Relaxed surfaces of Tl2MgC2O6 (R-3m)

Miller indices refer to the conventional cell with roughly a = 5.2 Å, c = 17.6 Å. A slab's termination, or an adsorbate's site, needn't be the most stable one. Unless it was free, the lattice is the bulk crystal's, which may come from another functional.

A (0001) slab (4 C, 2 Mg, 12 O and 4 Tl atoms), relaxed in r2SCAN+rVV10 with the first 10 atoms held:
22
Lattice="5.1128 0 0 -2.5564 4.4279 0 0 0 25.6544" pbc="T T F"
C 0 0 10.741
O 0 1.285 10.773
O -1.444 3.785 10.773
O 1.444 3.785 10.773
Tl 2.556 1.476 11.908
Tl 0 2.952 13.747
C 0 0 14.913
O 1.113 0.643 14.882
O 4 0.643 14.882
O 2.556 3.143 14.882
Tl 0 0 7.2
O 2.556 0.191 8.332
O 1.444 2.118 8.332
O 3.669 2.118 8.332
C 2.556 1.476 8.365
Mg 0 2.952 9.548
Mg 2.556 1.476 16.107
O -1.113 2.309 17.322
O 1.113 2.309 17.322
C 0 2.952 17.289
O 0 4.237 17.322
Tl 0 0 18.455

A (0001) slab (6 C, 3 Mg, 18 O and 6 Tl atoms), relaxed in r2SCAN+rVV10 with the first 13 atoms held:
33
Lattice="5.1128 0 0 -2.5564 4.4279 0 0 0 32.2013" pbc="T T F"
Tl 2.556 1.476 11.908
Tl 0 2.952 13.747
C 0 0 14.913
O 1.113 0.643 14.882
O 4 0.643 14.882
O 2.556 3.143 14.882
Mg 2.556 1.476 16.101
O -1.113 2.309 17.32
O 1.113 2.309 17.32
C 0 2.952 17.288
O 0 4.237 17.32
Tl 0 0 18.454
Tl 2.556 1.476 20.294
Tl 0 0 7.197
O 2.556 0.191 8.33
O 1.444 2.118 8.33
O 3.669 2.118 8.33
C 2.556 1.476 8.363
Mg 0 2.952 9.545
C 0 0 10.74
O 0 1.285 10.77
O -1.443 3.785 10.77
O 1.443 3.785 10.77
O 0 1.667 21.431
O -1.113 3.595 21.431
O 1.113 3.595 21.431
C 0 2.952 21.462
Mg 0 0 22.656
C 2.556 1.476 23.838
O 1.444 0.833 23.871
O 3.669 0.833 23.871
O 2.556 2.761 23.871
Tl 0 2.952 25.004
